Relaxed point defects in AgMg2InSe4 (Cm)

Each is one defect in a periodic cell, named by the atoms that it adds and removes. Nearby atoms may have rearranged, and its site needn't be the most stable one. Unless it was free, the lattice is the bulk crystal's, which may come from another functional.

One interstitial Br atom (Ag6BrIn6Mg12Se24, charge -1), loosely relaxed in r2SCAN+rVV10:
49
Lattice="4.3522 -6.3566 6.5498 4.3522 6.3566 6.5498 -11.0915 -6.3566 6.4917" pbc="T T T"
In -1.761 -2.113 3.118
Mg 1.673 0.068 3.733
Se -7.431 -4.291 4.462
Se 0.49 -2.121 4.467
Se 0.235 2.08 4.593
Se -3.537 -2.11 4.834
Ag -3.402 -4.175 6.527
Ag -3.392 -0.045 6.53
Ag 4.171 -2.13 6.606
Mg -7.684 -4.08 7.122
Mg -0.009 -2.117 7.056
Mg -0.004 -6.36 7.191
Mg -0.002 2.129 7.191
Se -8.785 -6.296 7.795
Se -1.148 -4.217 7.834
Se -1.142 -0.014 7.84
Se 2.397 -6.267 8.238
Se 2.398 2.037 8.244
Se 2.215 -2.118 8.44
Se -5.387 -4.385 8.49
In -5.459 -2.132 9.881
In -5.444 -6.443 9.996
In 2.211 -4.266 9.955
In 2.206 0.031 9.956
Mg -1.796 -4.197 10.271
Mg -1.806 -0.024 10.273
Mg 6.021 2.046 10.279
Mg -1.636 -8.468 10.446
Mg 5.857 -2.119 10.443
Se -3.069 -6.286 11.01
Se -3.092 -2.116 11.086
Se 4.583 0.036 11.142
Se -7.341 -2.127 11.613
Se -7.347 -10.606 11.66
Se -7.344 -6.359 11.666
Se 0.353 -4.249 11.682
Se 0.346 0.023 11.681
Ag -6.6 -4.218 12.988
Ag -6.601 -0.032 12.983
Br -1.733 -8.484 13.064
Ag 1.008 -2.109 13.092
Mg -3.322 -6.519 13.668
Mg -3.349 -2.121 13.691
Se -4.427 -4.307 14.343
Se -4.785 -8.474 14.512
Se 3.198 -2.116 14.473
Se -1.043 -2.124 14.899
Se -1.022 -6.235 15.038
In -1.094 -4.172 16.537

One interstitial Br atom (Ag6BrIn6Mg12Se24, charge +1), relaxed in r2SCAN+rVV10:
49
Lattice="4.3522 -6.3566 6.5498 4.3522 6.3566 6.5498 -11.0915 -6.3566 6.4917" pbc="T T T"
In -2.198 -2.023 3.332
Mg 1.646 0.032 3.8
Se 0.183 -2.023 4.5
Se -4.023 -2.15 5.075
Ag -3.384 -4.303 6.439
Ag -3.309 -0.065 6.465
Ag 4.455 3.119 7.005
Mg 0.007 -6.254 7.099
Mg -7.636 -4.266 7.095
Ag 4.513 -2.785 7.138
Mg -0.058 -2.053 7.094
Mg 0.005 2.192 7.087
Se -8.841 -6.346 7.831
Se -1.189 -4.171 7.793
Se -1.139 0.087 7.819
Se 2.334 -6.267 8.295
Se -5.327 -4.281 8.311
Se 2.264 -2.082 8.328
Se 2.325 2.2 8.333
In -5.424 -6.522 9.742
In 2.191 -4.189 9.914
In -5.483 -2.119 9.856
In 2.263 0.062 9.886
Mg -1.798 -8.459 10.238
Mg -1.834 -4.221 10.22
Mg -1.776 0.02 10.243
Mg 5.747 2.225 10.215
Mg 5.993 -2.092 10.449
Se -3.111 -10.578 11.016
Se -3.134 -6.361 11.018
Se 4.585 -4.198 11.046
Se -3.101 -2.093 10.997
Se 4.637 0.058 11.047
Se -7.315 -10.283 11.339
Se -7.263 -7.652 11.331
Br -7.403 -4.847 11.32
Se 0.315 -4.326 11.594
Se -7.249 -1.515 11.647
Se 0.393 -0.052 11.584
Ag 1.217 -2.222 12.823
Ag -6.642 -12.086 13.083
Mg -3.408 -6.357 13.59
Mg -3.315 -2.086 13.583
Se -4.445 -4.197 14.366
Se 3.253 -2.035 14.366
Se -4.32 -8.505 14.537
Se -0.887 -2.157 14.576
Se -1.05 -6.401 14.751
In -0.987 -4.232 16.164

One interstitial Br atom (Ag6BrIn6Mg12Se24, atomic moments summing to 0.7 μB), relaxed in r2SCAN+rVV10:
49
Lattice="4.3522 -6.3566 6.5498 4.3522 6.3566 6.5498 -11.0915 -6.3566 6.4917" pbc="T T T"
Se -0.944 -0.102 2.282
In -1.913 -2.15 3.519
Mg 1.365 -0.068 3.75
Se -7.294 -4.25 4.509
Se 0.468 2.225 4.727
Se 0.406 -2.324 4.773
Se -3.927 -1.866 5.057
Ag -4.009 -4.207 6.037
Mg -1.234 -6.224 6.561
Ag -3.122 0.122 6.678
Mg -7.688 -4.177 7.091
Mg 0.007 2.183 7.235
Mg 0.025 -2.409 7.299
Br 0.912 -5.051 7.492
Se -1.96 -4.01 7.778
Se -8.526 -6.366 7.942
Se -0.921 -0.064 7.966
Se 2.394 -2.166 8.348
Se 2.365 2.247 8.325
Se -5.394 -4.229 8.366
In 2.335 0.031 9.646
In -5.608 -6.399 9.887
In -5.326 -2.087 9.907
In 2.52 -4.259 9.97
Mg -1.789 -8.385 10.31
Mg -1.842 -4.304 10.305
Mg 6.092 -2.09 10.402
Mg -1.582 -0.024 10.402
Mg 6.071 2.002 10.475
Se 4.587 -0.058 10.947
Se -3.196 -6.362 11.102
Se -2.972 -2.104 11.124
Se 0.45 -4.38 11.469
Se -7.445 -6.424 11.62
Se -7.141 -10.717 11.672
Se -7.154 -2.164 11.652
Se 0.701 -0.233 11.667
Ag -6.703 -8.505 13.018
Ag -6.658 -4.383 13.037
Ag -6.296 -0.104 12.991
Ag 1.12 -2.619 13.212
Mg -3.351 -6.352 13.709
Mg -3.292 -2.202 13.697
Se -4.508 -8.466 14.412
Se -4.504 -4.254 14.477
Se 3.283 -2.002 14.462
Se -0.956 -6.37 14.835
Se -0.953 -2.175 14.884
In -0.997 -4.285 16.447
